Relaxed surfaces of Mn3Ta5 (P-4m2)

Miller indices refer to the conventional cell with roughly a = 5.0 Å, c = 4.9 Å. A slab's termination, or an adsorbate's site, needn't be the most stable one. Unless it was free, the lattice is the bulk crystal's, which may come from another functional.

A (210) slab (30 Mn and 50 Ta atoms, net moment 22 μB), relaxed in r2SCAN:
80
Lattice="5.0575 0 0 0 22.8083 0 0 0 26.2912" pbc="T T F"
Mn 3.875 20.374 7.539
Ta 3.768 2.53 8.234
Ta 3.715 13.972 8.246
Mn 1.212 12.642 8.548
Mn 1.263 1.207 8.563
Ta 1.24 3.943 8.616
Ta 1.267 9.33 8.605
Ta 1.194 15.378 8.635
Ta 1.306 20.866 8.606
Ta 2.643 6.715 8.812
Ta 2.579 18.18 8.838
Mn 0.152 6.761 8.949
Mn 0.054 18.284 8.953
Ta 3.783 0.091 9.171
Ta 3.725 11.552 9.225
Mn 3.827 4.558 9.78
Mn 3.778 15.985 9.794
Ta 3.763 9.115 10.147
Ta 3.767 20.541 10.276
Ta 1.238 10.776 10.701
Ta 1.266 22.213 10.785
Mn 0.015 2.311 10.857
Ta 2.577 2.282 10.873
Ta 1.278 5.068 10.911
Mn 1.301 7.96 10.919
Ta 2.528 13.708 10.884
Mn 5.025 13.725 10.861
Ta 1.237 16.514 10.925
Mn 1.28 19.397 10.991
Ta 3.771 6.877 11.516
Ta 3.743 18.286 11.563
Mn 3.787 11.378 11.909
Mn 3.82 22.787 11.961
Ta 3.792 4.547 12.587
Ta 3.754 15.96 12.607
Ta 1.275 0.552 13.108
Mn 1.297 3.411 13.146
Mn 0.024 9.115 13.1
Ta 2.563 9.111 13.103
Ta 1.241 11.949 13.06
Mn 1.255 14.815 13.146
Ta 1.275 6.27 13.183
Ta 1.241 17.681 13.231
Mn 0.024 20.515 13.191
Ta 2.563 20.519 13.188
Ta 3.792 2.275 13.704
Ta 3.754 13.67 13.685
Mn 3.82 6.843 14.331
Mn 3.787 18.252 14.382
Ta 3.743 11.344 14.728
Ta 3.771 22.753 14.775
Mn 1.28 10.233 15.301
Ta 1.278 1.754 15.38
Mn 0.015 4.511 15.434
Ta 2.577 4.54 15.418
Ta 1.237 13.116 15.366
Ta 2.528 15.922 15.408
Mn 5.025 15.905 15.431
Mn 1.301 21.67 15.373
Ta 1.266 7.418 15.506
Ta 1.238 18.854 15.59
Ta 3.767 9.089 16.015
Ta 3.763 20.515 16.144
Mn 3.827 2.264 16.511
Mn 3.778 13.645 16.497
Ta 3.783 6.73 17.12
Ta 3.725 18.078 17.067
Mn 0.152 0.061 17.343
Mn 0.054 11.346 17.339
Ta 2.643 0.107 17.479
Ta 2.579 11.451 17.454
Ta 1.24 2.879 17.675
Mn 1.263 5.614 17.728
Ta 1.306 8.764 17.685
Ta 1.194 14.253 17.656
Mn 1.212 16.989 17.743
Ta 1.267 20.3 17.686
Ta 3.715 15.658 18.045
Ta 3.768 4.291 18.057
Mn 3.875 9.256 18.753

A (210) slab (15 Mn and 25 Ta atoms, net moment 11 μB), relaxed in r2SCAN with the first 16 atoms held:
40
Lattice="5.0575 0 0 0 11.4042 0 0 0 25.7215" pbc="T T F"
Ta 3.76 2.27 10.867
Mn 3.807 6.83 11.437
Ta 3.76 11.391 12.006
Ta 1.257 1.692 12.567
Mn 0.014 4.548 12.576
Ta 2.562 4.548 12.576
Ta 1.257 7.404 12.585
Mn 1.284 10.25 12.576
Ta 3.76 9.109 13.145
Mn 3.807 2.265 13.715
Ta 3.76 6.826 14.285
Ta 1.257 8.531 14.845
Ta 1.257 2.838 14.863
Mn 1.284 5.685 14.854
Mn 0.014 11.387 14.854
Ta 2.562 11.387 14.854
Ta 3.747 9.361 7.678
Mn 1.234 8.04 8.012
Ta 1.224 10.767 8.026
Ta 1.272 4.817 8.074
Ta 2.624 2.168 8.217
Mn 0.136 2.21 8.35
Ta 3.743 6.967 8.705
Mn 3.801 11.39 9.177
Ta 3.767 4.56 9.627
Ta 1.249 6.223 10.212
Ta 1.256 0.497 10.31
Ta 2.55 9.126 10.328
Mn 5.046 9.147 10.308
Mn 1.297 3.405 10.351
Ta 3.77 4.518 15.463
Mn 3.802 9.107 15.986
Ta 3.777 2.159 16.523
Mn 0.056 6.776 16.87
Ta 2.587 6.883 16.969
Mn 1.25 1.07 17.142
Ta 1.304 4.141 17.113
Ta 1.227 9.736 17.103
Ta 3.742 11.154 17.498
Mn 3.869 4.642 18.2

A (100) slab (6 Mn and 10 Ta atoms, net moment 5.7 μB), relaxed in r2SCAN with the first 8 atoms held:
16
Lattice="5.0575 0 0 0 5.102 0 0 0 23.8014" pbc="T T F"
Ta 1.257 2.551 9.976
Mn 0.014 0 11.259
Ta 2.562 0 11.259
Mn 3.807 2.551 11.259
Ta 1.257 2.551 12.542
Mn 1.284 0 13.805
Ta 3.76 1.275 13.805
Ta 3.76 3.827 13.805
Ta 1.297 2.551 7.501
Mn 1.3 0 8.648
Ta 3.773 1.307 8.791
Ta 3.773 3.795 8.791
Ta 1.279 2.551 15.211
Mn 5.052 0 16.023
Ta 2.532 0 16.199
Mn 3.833 2.551 16.386

A (110) slab (18 Mn and 30 Ta atoms, net moment 15.2 μB), relaxed in r2SCAN:
48
Lattice="7.2085 0 0 0 10.115 0 0 0 25.7128" pbc="T T F"
Mn 1.947 3.832 7.546
Mn 5.191 6.278 7.563
Ta 6.196 3.751 8.436
Ta 1.219 1.368 8.537
Ta 1.116 6.359 8.468
Ta 5.869 8.97 8.585
Ta 3.665 2.513 9.39
Ta 3.543 7.583 9.407
Mn 3.601 5.054 9.485
Mn 3.542 0.016 9.565
Ta 6.297 6.354 10.043
Ta 0.849 8.887 10.01
Ta 6.348 1.326 10.09
Ta 0.889 3.846 10.114
Mn 1.767 1.273 11.076
Mn 5.423 3.794 11.079
Mn 1.789 6.324 11.058
Mn 5.408 8.842 11.071
Ta 4.525 1.302 11.966
Ta 2.672 3.826 11.992
Ta 4.527 6.36 11.961
Ta 2.629 8.868 11.972
Ta 7.19 7.567 12.839
Ta 7.2 2.509 12.873
Mn 7.206 5.054 12.856
Mn 7.184 10.112 12.856
Ta 4.552 3.81 13.741
Ta 2.656 6.36 13.747
Ta 4.509 8.883 13.721
Ta 2.655 1.302 13.752
Mn 1.774 3.785 14.642
Mn 5.415 6.33 14.637
Mn 1.758 8.852 14.634
Mn 5.392 1.266 14.655
Ta 0.833 6.384 15.622
Ta 6.293 8.903 15.599
Ta 0.885 1.297 15.67
Ta 6.332 3.829 15.703
Mn 3.64 5.073 16.147
Mn 3.58 10.112 16.228
Ta 3.639 2.526 16.306
Ta 3.516 7.57 16.322
Ta 1.312 3.912 17.128
Ta 6.065 1.302 17.245
Ta 5.963 6.425 17.176
Ta 0.985 8.808 17.276
Mn 1.99 1.221 18.149
Mn 5.234 8.889 18.167

A (111) slab (12 Mn and 20 Ta atoms, net moment 4.4 μB), relaxed in r2SCAN with the first 12 atoms held:
32
Lattice="7.1839 0 0 -3.5605 6.2317 0 0 0 25.9071" pbc="T T F"
Ta 4.55 0.507 11.101
Ta 1.882 2.046 11.092
Ta -1.74 5.189 11.13
Mn -0.841 2.585 11.856
Ta 3.694 3.082 12.56
Ta 0.99 4.641 12.58
Mn -3.508 6.217 12.587
Mn 2.755 0.502 13.32
Ta 0.99 2.578 14.036
Ta -1.679 4.117 14.027
Ta 5.444 1.028 14.065
Mn 2.782 4.656 14.791
Mn -0.621 3.11 7.666
Ta -2.813 4.992 8.289
Ta 1.651 5.909 8.322
Ta 2.203 3.069 8.35
Mn 2.744 0.466 8.987
Ta -0.042 1.018 9.625
Ta 4.621 2.688 9.646
Mn 0.255 4.099 9.809
Mn 2.819 4.678 10.487
Mn 3.716 2.074 15.497
Ta 0.14 5.16 15.508
Ta 0.98 0.499 15.553
Mn -0.84 2.574 16.217
Ta 4.549 4.559 16.905
Ta 1.892 3.179 16.987
Ta 2.002 6.212 17.001
Mn 2.818 0.534 17.62
Ta 0.256 1.395 18.227
Ta 4.657 2.352 18.227
Mn -0.233 4.225 18.266

A (211) slab (15 Mn and 25 Ta atoms, net moment 11.7 μB), relaxed in r2SCAN with the first 12 atoms held:
40
Lattice="7.1839 0 0 0.063 8.8055 0 0 0 24.2745" pbc="T T F"
Ta 1.82 1.469 10.593
Ta 3.694 5.834 10.566
Mn 0.053 2.924 11.624
Ta 5.505 7.299 11.604
Ta 4.55 1.436 12.143
Mn 2.755 3.656 12.143
Ta 0.99 5.851 12.126
Mn 2.782 8.062 12.145
Ta 0.133 8.765 12.643
Ta 5.444 4.4 12.67
Ta 1.882 1.424 13.682
Mn 3.676 5.854 13.701
Ta 5.235 1.189 7.724
Mn 0.295 5.655 7.672
Ta 0.711 0.189 7.96
Mn 2.666 2.208 8.016
Ta 4.742 4.58 8.045
Mn 2.914 6.813 8.023
Ta 7.115 2.856 8.584
Ta 5.618 7.356 8.644
Ta 1.886 4.328 9.573
Mn 3.775 8.797 9.714
Ta 4.549 2.932 10
Ta 1.031 7.392 10.029
Mn 6.361 5.12 10.102
Mn 6.299 0.732 10.155
Mn 6.329 2.195 14.135
Mn 6.386 6.6 14.218
Ta 4.616 8.73 14.228
Ta 0.981 4.344 14.281
Ta 3.716 2.927 14.703
Ta 1.918 7.362 14.68
Mn 7.095 0.035 15.544
Ta 5.643 4.377 15.751
Ta 0.795 2.626 16.221
Mn 2.691 0.587 16.262
Mn 2.888 5.076 16.253
Ta 4.756 7.19 16.301
Ta 0.264 6.232 16.493
Ta 5.315 1.484 16.567

A (221) slab (21 Mn and 35 Ta atoms, net moment 19.2 μB), relaxed in r2SCAN with the first 20 atoms held:
56
Lattice="7.2085 0 0 -3.6111 10.738 0 0 0 26.3543" pbc="T T F"
Ta 0.885 0.326 11.249
Mn 1.792 2.993 11.263
Ta 2.699 5.7 11.263
Mn -0.014 7.17 11.688
Mn 5.396 0.605 12.114
Ta 4.494 3.339 12.096
Ta 2.688 8.708 12.097
Ta -0.014 4.771 12.543
Ta 4.483 6.3 12.947
Ta 2.699 0.936 12.96
Mn -1.819 8.967 12.961
Mn -0.014 2.406 13.385
Ta 2.688 3.944 13.794
Mn 1.785 6.579 13.812
Ta 0.883 9.313 13.794
Ta 7.195 0.007 14.24
Ta 4.483 1.536 14.644
Mn 5.389 4.202 14.658
Ta -0.913 6.91 14.658
Mn 3.584 8.38 15.083
Ta 4.005 8.863 7.821
Mn 5.228 1.781 7.912
Ta 0.325 9.961 8.031
Ta -1.255 4.503 8.09
Mn 3.761 6.2 8.507
Ta -0.764 7.414 8.738
Ta 1.236 1.854 8.761
Mn -1.768 10.155 9.099
Ta 3.582 3.65 9.299
Ta 0.843 5.018 9.542
Mn 1.804 7.834 9.459
Ta 2.561 10.487 9.536
Mn 3.614 1.243 10.114
Ta -0.849 2.709 10.305
Mn -1.768 5.373 10.471
Ta -2.639 8.077 10.473
Ta 0.023 9.53 10.911
Mn 1.743 1.847 15.5
Ta -0.947 9.907 15.53
Ta 0.888 4.575 15.672
Ta 3.581 5.969 15.729
Ta 1.024 7.521 16.267
Mn 1.786 10.172 16.325
Ta 6.297 2.191 16.426
Mn 3.596 3.476 16.405
Ta -1.377 5.009 17.186
Mn -1.821 7.737 17.234
Ta -2.782 10.617 17.239
Ta 3.489 1.228 17.5
Ta 2.825 8.293 17.937
Ta 0.999 2.981 18.023
Ta 2.981 4.971 18.123
Mn 0.103 9.301 18.218
Ta 5.895 0.376 18.642
Mn 0.611 6.254 18.658
Mn 5.107 3.065 18.886

A (201) slab (30 Mn and 50 Ta atoms, net moment 32.4 μB), relaxed in r2SCAN with the first 22 atoms held:
80
Lattice="10.204 0 0 0 11.3246 0 0 0 26.2712" pbc="T T F"
Mn 0 2.24 11.428
Mn 5.102 2.24 11.428
Mn 0 9.037 11.998
Mn 5.102 9.037 11.998
Ta 0 4.515 12.573
Ta 5.102 4.515 12.573
Ta 2.551 2.773 13.133
Ta 7.653 2.773 13.133
Mn 2.551 5.628 13.133
Mn 7.653 5.628 13.133
Ta 2.551 8.444 13.114
Ta 7.653 8.444 13.114
Ta 1.275 11.248 13.112
Ta 3.827 11.248 13.112
Ta 6.377 11.248 13.112
Ta 8.929 11.248 13.112
Mn 0 6.757 13.702
Mn 5.102 6.757 13.702
Mn 0 2.229 14.273
Mn 5.102 2.229 14.273
Ta 0 9.033 14.847
Ta 5.102 9.033 14.847
Mn 0 11.207 7.579
Ta 0 6.641 8.24
Ta 5.102 6.385 8.288
Mn 2.516 7.921 8.523
Mn 7.689 7.921 8.523
Ta 2.497 5.131 8.568
Ta 7.707 5.131 8.568
Ta 2.699 11.002 8.589
Ta 7.505 11.002 8.589
Ta 1.284 2.177 8.755
Ta 8.92 2.177 8.755
Ta 3.816 2.314 8.761
Ta 6.388 2.314 8.761
Mn 0 8.918 9.331
Mn 5.102 8.862 9.351
Mn 0 4.455 9.696
Mn 5.102 4.485 9.761
Ta 5.102 0.016 10.231
Ta 0 11.314 10.32
Ta 2.557 3.934 10.838
Ta 7.647 3.934 10.838
Ta 1.271 6.709 10.842
Ta 8.933 6.709 10.842
Ta 2.545 9.613 10.787
Ta 7.659 9.613 10.787
Mn 2.551 1.122 10.916
Mn 7.653 1.122 10.916
Ta 3.818 6.707 10.859
Ta 6.386 6.707 10.859
Ta 2.568 1.596 15.449
Ta 7.636 1.596 15.449
Ta 1.283 4.449 15.399
Ta 8.921 4.449 15.399
Ta 3.82 4.455 15.391
Ta 6.384 4.455 15.391
Ta 2.545 7.286 15.435
Ta 7.659 7.286 15.435
Mn 2.535 10.158 15.372
Mn 7.669 10.158 15.372
Mn 5.102 11.323 15.914
Mn 0 11.274 16.017
Mn 0 6.769 16.568
Mn 5.102 6.788 16.574
Ta 0 2.23 17.038
Ta 5.102 2.301 17.028
Ta 1.29 8.911 17.51
Ta 8.914 8.911 17.51
Ta 3.808 9.008 17.518
Ta 6.396 9.008 17.518
Ta 2.523 6.002 17.641
Ta 7.681 6.002 17.641
Ta 2.38 0.251 17.666
Ta 7.824 0.251 17.666
Mn 2.55 3.258 17.742
Mn 7.654 3.258 17.742
Mn 0 4.668 18.014
Mn 5.102 4.72 18.021
Mn 5.102 11.265 18.588
